Relaxed structures from a DFT study of these cases:
- the reaction Hf(OCH3)* + Cl* + CH3OH(g) → Hf(OCH3)2* + HCl(g) at a top Hf atom (originally bonded to 4 O and 3 Cl) on chlorinated monoclinic HfO2(-111), with 9.2 Cl per nm²
- the reaction Hf(OCH3)2* + 2 Cl* → Hf vacancy + HfCl2(OCH3)2(g) at a top Hf atom (originally bonded to 4 O and 3 Cl) on chlorinated monoclinic HfO2(-111), with 9.2 Cl per nm²
- the reaction Hf* + 4 Cl* → Hf vacancy + HfCl4(g) at a top Hf atom (originally bonded to 4 O and 3 Cl) on chlorinated monoclinic HfO2(-111), with 9.2 Cl per nm²
- the reaction Hf* + 4 Cl* + 2 CH3OH(g) → Hf vacancy + HfCl2(OCH3)2(g) + 2 HCl(g) at a top Hf atom (originally bonded to 4 O and 3 Cl) on chlorinated monoclinic HfO2(-111), with 9.2 Cl per nm²
- a top Hf atom (originally bonded to 4 O and 3 Cl) carrying 1 OCH3 (the surface has 1 Cl fewer) on chlorinated monoclinic HfO2(-111), with 9.2 Cl per nm²
- a top Hf atom (originally bonded to 4 O and 3 Cl) carrying 2 OCH3 (the surface has 2 Cl fewer) on chlorinated monoclinic HfO2(-111), with 9.2 Cl per nm²

They can include metastable forms and reference structures, such as a clean host or a free molecule. Learned potentials proposed many of the starting structures, and made any amorphous part.

A slab (2 C, 22 Cl, 6 H, 36 Hf and 62 O atoms), relaxed in r2SCAN+rVV10 with the first 42 atoms held:
128
Lattice="11.8704 0 0 -4.9449 11.0328 0 0 0 30" pbc="T T F"
Cl 4.511 2.11 6
Cl -1.092 5.788 6.001
Cl 5.171 9.465 6
Cl -0.351 2.509 6.469
Cl 5.913 6.187 6.468
Cl 0.31 9.863 6.469
Cl 7.944 3.608 6.684
Cl 2.34 7.286 6.684
Cl -3.265 10.963 6.684
Cl 7.888 0.628 6.99
Cl 2.283 4.305 6.99
Cl -3.322 7.982 6.99
O 10.39 0.469 8.192
Hf 9.594 2.335 8.177
O 4.785 4.146 8.191
Hf 3.989 6.012 8.177
O -0.821 7.824 8.192
Hf -1.616 9.69 8.177
Hf 3.752 2.41 8.281
Hf -1.853 6.087 8.281
Hf 4.413 9.765 8.281
O 4.139 0.48 8.472
O -1.466 4.158 8.473
O 4.799 7.835 8.473
Hf 6.124 0.074 8.667
Hf 0.519 3.752 8.666
Hf 6.784 7.429 8.666
O 1.78 2.051 8.759
O 8.045 5.729 8.76
O 2.44 9.406 8.759
Hf 0.452 0.42 8.874
Hf 6.717 4.098 8.874
Hf 1.112 7.775 8.874
O 5.896 2.092 9.122
O 0.29 5.77 9.121
O 6.556 9.447 9.121
O -0.585 2.196 9.509
O 5.681 5.873 9.509
O 0.076 9.551 9.509
O 8.383 2.891 9.671
O 2.777 6.569 9.671
O -2.828 10.246 9.671
O 3.761 2.922 10.391
O -1.842 6.593 10.393
O 4.42 10.286 10.388
O 7.289 7.546 10.738
O 6.622 0.192 10.751
O 1.021 3.872 10.75
O 0.227 0.289 10.988
O 6.493 3.961 10.984
O 0.888 7.644 10.985
Hf 5.437 2.031 11.282
Hf -0.161 5.71 11.285
Hf 6.097 9.378 11.276
O 4.845 7.764 11.413
O 4.188 0.408 11.456
O -1.413 4.086 11.453
Hf -0.274 2.315 11.623
Hf 5.994 5.988 11.607
Hf 0.38 9.668 11.624
Hf 8.526 3.483 11.677
Hf 2.925 7.16 11.668
Hf -2.688 10.829 11.676
O 9.673 1.688 11.845
O 4.068 5.369 11.831
O -1.544 9.042 11.833
Hf 8.424 0.061 11.978
Hf 2.823 3.746 11.981
Hf -2.791 7.411 11.982
O 1.759 1.825 12.296
O 8.016 5.493 12.296
O 2.406 9.18 12.297
O 7.232 1.913 12.525
O 1.644 5.595 12.525
O -3.987 9.261 12.512
O 4.504 2.844 12.889
O -1.099 6.522 12.889
O 5.14 10.158 12.888
O -0.116 2.924 13.636
O 6.146 6.625 13.575
O 0.52 10.254 13.653
O 8.831 3.588 13.762
O 3.275 7.288 13.751
O -2.383 10.93 13.757
O -3.229 7.354 14.125
O 3.035 11.031 14.143
O 2.394 3.697 14.151
Hf 1.546 1.681 14.408
Hf 7.776 5.392 14.445
Hf 2.214 9.037 14.417
O 0.196 0.096 14.482
O 0.887 7.417 14.512
Hf 7.738 2.022 14.573
O 6.472 3.745 14.579
Hf 2.179 5.722 14.581
Hf -3.548 9.362 14.579
O 9.718 1.616 14.829
O 4.167 5.321 14.835
O -1.534 8.965 14.845
Hf 4.492 3.369 14.977
Hf -1.104 7.042 14.966
Hf 5.168 10.692 14.967
O 3.451 1.616 15.137
Hf -1.357 3.448 15.12
O -2.157 5.311 15.122
Hf 5.002 7.172 15.124
Hf -0.721 10.776 15.133
O 4.082 8.995 15.216
O 6.562 8.86 15.665
O 6.601 6.11 16.073
Cl 0.385 5.177 16.247
Cl 5.986 1.438 16.256
Cl 0.331 2.206 16.601
Cl 0.945 9.492 16.618
Cl 8.602 3.262 16.826
Cl 3.057 6.905 16.843
Cl -2.723 10.578 16.798
C 6.62 8.697 17.123
Cl 9.517 0.009 17.307
Cl 3.78 3.642 17.294
Cl -1.885 7.304 17.294
C 6.583 5.646 17.444
H 7.439 8.031 17.374
H 6.372 4.58 17.469
H 5.658 8.304 17.474
H 6.751 9.668 17.589
H 7.552 5.848 17.9
H 5.791 6.157 17.991

A slab (2 C, 22 Cl, 6 H, 36 Hf and 62 O atoms), relaxed in r2SCAN+rVV10 with the first 42 atoms held:
128
Lattice="11.8704 0 0 -4.9449 11.0328 0 0 0 30" pbc="T T F"
Cl 4.511 2.11 6
Cl -1.092 5.788 6.001
Cl 5.171 9.465 6
Cl -0.351 2.509 6.469
Cl 5.913 6.187 6.468
Cl 0.31 9.863 6.469
Cl 7.944 3.608 6.684
Cl 2.34 7.286 6.684
Cl -3.265 10.963 6.684
Cl 7.888 0.628 6.99
Cl 2.283 4.305 6.99
Cl -3.322 7.982 6.99
O 10.39 0.469 8.192
Hf 9.594 2.335 8.177
O 4.785 4.146 8.191
Hf 3.989 6.012 8.177
O -0.821 7.824 8.192
Hf -1.616 9.69 8.177
Hf 3.752 2.41 8.281
Hf -1.853 6.087 8.281
Hf 4.413 9.765 8.281
O 4.139 0.48 8.472
O -1.466 4.158 8.473
O 4.799 7.835 8.473
Hf 6.124 0.074 8.667
Hf 0.519 3.752 8.666
Hf 6.784 7.429 8.666
O 1.78 2.051 8.759
O 8.045 5.729 8.76
O 2.44 9.406 8.759
Hf 0.452 0.42 8.874
Hf 6.717 4.098 8.874
Hf 1.112 7.775 8.874
O 5.896 2.092 9.122
O 0.29 5.77 9.121
O 6.556 9.447 9.121
O -0.585 2.196 9.509
O 5.681 5.873 9.509
O 0.076 9.551 9.509
O 8.383 2.891 9.671
O 2.777 6.569 9.671
O -2.828 10.246 9.671
O 3.756 2.921 10.392
O -1.841 6.595 10.393
O 4.424 10.281 10.394
O 6.62 0.196 10.747
O 7.292 7.547 10.744
O 1.022 3.869 10.751
O 0.227 0.285 10.992
O 6.497 3.962 10.987
O 0.884 7.646 10.981
Hf 5.433 2.035 11.278
Hf -0.155 5.71 11.289
Hf 6.099 9.374 11.282
O 4.853 7.762 11.422
O 4.185 0.409 11.457
O -1.409 4.083 11.453
Hf -0.27 2.315 11.624
Hf 5.991 5.992 11.624
Hf 0.378 9.672 11.618
Hf 8.532 3.469 11.667
Hf 2.919 7.156 11.659
Hf -2.69 10.831 11.679
O 9.679 1.677 11.841
O 4.069 5.369 11.796
O -1.548 9.048 11.832
Hf 8.419 0.056 11.977
Hf 2.819 3.758 11.988
Hf -2.782 7.415 11.982
O 1.755 1.823 12.302
O 8.035 5.484 12.288
O 2.397 9.189 12.28
O 7.239 1.904 12.521
O 1.652 5.603 12.517
O -3.989 9.26 12.528
O 4.494 2.837 12.883
O -1.097 6.53 12.884
O 5.131 10.136 12.911
O -0.123 2.909 13.646
O 6.168 6.607 13.609
O 3.28 7.321 13.718
O 0.515 10.256 13.651
O 8.857 3.573 13.752
O -2.397 10.932 13.767
O -3.228 7.34 14.138
O 3.036 11.027 14.142
O 2.375 3.693 14.157
Hf 1.546 1.684 14.414
Hf 7.823 5.358 14.393
Hf 2.201 9.034 14.4
O 0.187 0.083 14.532
O 6.492 3.736 14.515
O 0.886 7.419 14.506
Hf 7.743 2.019 14.575
Hf 2.204 5.728 14.622
Hf -3.562 9.353 14.592
O 4.202 5.298 14.661
O 9.723 1.608 14.839
O -1.542 8.968 14.838
Hf 4.509 3.377 14.951
Hf -1.094 7.047 14.969
Hf 5.146 10.681 14.979
O 3.45 1.627 15.143
Hf -1.345 3.434 15.141
O -2.12 5.301 15.101
Hf 4.918 7.179 15.116
Hf -0.731 10.784 15.128
O 4.028 8.997 15.302
O 6.536 8.822 15.69
Cl 5.973 1.46 16.258
Cl 0.415 5.196 16.286
O 3.114 6.765 16.264
Cl 0.337 2.208 16.622
Cl 6.569 5.926 16.581
Cl 0.961 9.497 16.61
Cl 8.573 3.291 16.81
Cl -2.684 10.58 16.816
Cl 3.756 3.785 17.239
C 6.628 8.828 17.166
Cl 9.422 0.047 17.309
Cl -1.851 7.311 17.294
H 7.464 8.206 17.471
H 6.754 9.848 17.51
C 2.909 7.101 17.638
H 5.691 8.448 17.58
H 3.227 8.133 17.815
H 1.852 7.015 17.89
H 3.482 6.412 18.261

A slab (2 C, 22 Cl, 6 H, 36 Hf and 62 O atoms), relaxed in r2SCAN+rVV10 with the first 42 atoms held:
128
Lattice="11.8704 0 0 -4.9449 11.0328 0 0 0 30" pbc="T T F"
Cl 4.511 2.11 6
Cl -1.092 5.788 6.001
Cl 5.171 9.465 6
Cl -0.351 2.509 6.469
Cl 5.913 6.187 6.468
Cl 0.31 9.863 6.469
Cl 7.944 3.608 6.684
Cl 2.34 7.286 6.684
Cl -3.265 10.963 6.684
Cl 7.888 0.628 6.99
Cl 2.283 4.305 6.99
Cl -3.322 7.982 6.99
O 10.39 0.469 8.192
Hf 9.594 2.335 8.177
O 4.785 4.146 8.191
Hf 3.989 6.012 8.177
O -0.821 7.824 8.192
Hf -1.616 9.69 8.177
Hf 3.752 2.41 8.281
Hf -1.853 6.087 8.281
Hf 4.413 9.765 8.281
O 4.139 0.48 8.472
O -1.466 4.158 8.473
O 4.799 7.835 8.473
Hf 6.124 0.074 8.667
Hf 0.519 3.752 8.666
Hf 6.784 7.429 8.666
O 1.78 2.051 8.759
O 8.045 5.729 8.76
O 2.44 9.406 8.759
Hf 0.452 0.42 8.874
Hf 6.717 4.098 8.874
Hf 1.112 7.775 8.874
O 5.896 2.092 9.122
O 0.29 5.77 9.121
O 6.556 9.447 9.121
O -0.585 2.196 9.509
O 5.681 5.873 9.509
O 0.076 9.551 9.509
O 8.383 2.891 9.671
O 2.777 6.569 9.671
O -2.828 10.246 9.671
O 3.755 2.916 10.39
O -1.843 6.596 10.394
O 4.427 10.286 10.393
O 6.623 0.195 10.745
O 1.02 3.865 10.749
O 7.293 7.548 10.746
O 0.228 0.288 10.988
O 6.496 3.961 10.988
O 0.886 7.646 10.985
Hf 5.438 2.03 11.273
Hf -0.156 5.71 11.285
Hf 6.099 9.38 11.291
O 4.851 7.767 11.417
O 4.189 0.406 11.451
O -1.411 4.087 11.455
Hf -0.274 2.313 11.622
Hf 5.993 5.993 11.619
Hf 0.383 9.671 11.623
Hf 8.528 3.485 11.679
Hf 2.925 7.155 11.658
Hf -2.685 10.83 11.669
O 4.068 5.363 11.792
O -1.542 9.045 11.84
O 9.675 1.69 11.851
Hf 8.431 0.059 11.978
Hf 2.818 3.75 11.983
Hf -2.789 7.407 11.984
O 1.747 1.818 12.306
O 8.021 5.493 12.31
O 2.412 9.188 12.28
O 7.237 1.902 12.522
O 1.643 5.59 12.511
O -3.973 9.27 12.525
O 4.486 2.823 12.879
O -1.099 6.522 12.889
O 5.148 10.171 12.906
O 6.15 6.628 13.592
O 0.54 10.267 13.647
O -0.139 2.897 13.652
O 3.265 7.292 13.712
O 8.847 3.581 13.766
O -2.365 10.947 13.764
O -3.223 7.365 14.149
O 2.354 3.675 14.159
O 3.051 11.025 14.156
Hf 1.543 1.682 14.42
Hf 2.236 9.023 14.394
O 0.196 0.051 14.542
O 6.475 3.721 14.507
Hf 7.775 5.383 14.46
O 0.886 7.42 14.509
Hf 7.733 2.023 14.564
O 4.168 5.265 14.63
Hf 2.174 5.72 14.598
Hf -3.48 9.379 14.578
O -1.49 8.979 14.832
O 9.705 1.622 14.89
Hf 4.507 3.358 14.939
Hf -1.092 7.046 14.966
Hf 5.142 10.706 15.013
Hf -1.359 3.451 15.136
O -2.143 5.317 15.12
Hf 4.924 7.075 15.142
Hf -0.692 10.8 15.14
O 3.45 1.633 15.161
O 4.102 8.962 15.229
O 6.523 5.989 16.066
Cl 5.986 1.455 16.267
Cl 0.405 5.182 16.28
O 3.103 6.734 16.265
Cl 6.663 8.792 16.294
Cl 0.324 2.198 16.619
Cl 1.015 9.504 16.602
Cl 8.525 3.349 16.804
Cl -2.61 10.607 16.835
Cl 3.875 3.82 17.26
Cl -1.807 7.337 17.302
Cl 4.486 11.03 17.345
C 6.652 5.914 17.503
C 2.871 7.083 17.633
H 6.425 4.903 17.832
H 7.661 6.203 17.794
H 1.8 7.12 17.833
H 3.299 8.069 17.838
H 5.937 6.599 17.967
H 3.327 6.326 18.273

A molecule (2 C, 2 Cl, 6 H, 1 Hf and 2 O atoms), relaxed in r2SCAN+rVV10:
13
pbc="F F F"
Hf -0.323 -1.282 -0.016
Cl -1.923 -2.246 1.404
Cl 0.623 -2.872 -1.459
O -1.152 0.058 -1.043
C -1.669 1.164 -1.73
H -2.732 1.275 -1.504
H -1.146 2.075 -1.432
H -1.549 1.021 -2.805
O 1.041 -0.521 1.031
C 2.013 0.191 1.745
H 3 -0.233 1.55
H 1.806 0.129 2.815
H 2.012 1.241 1.444
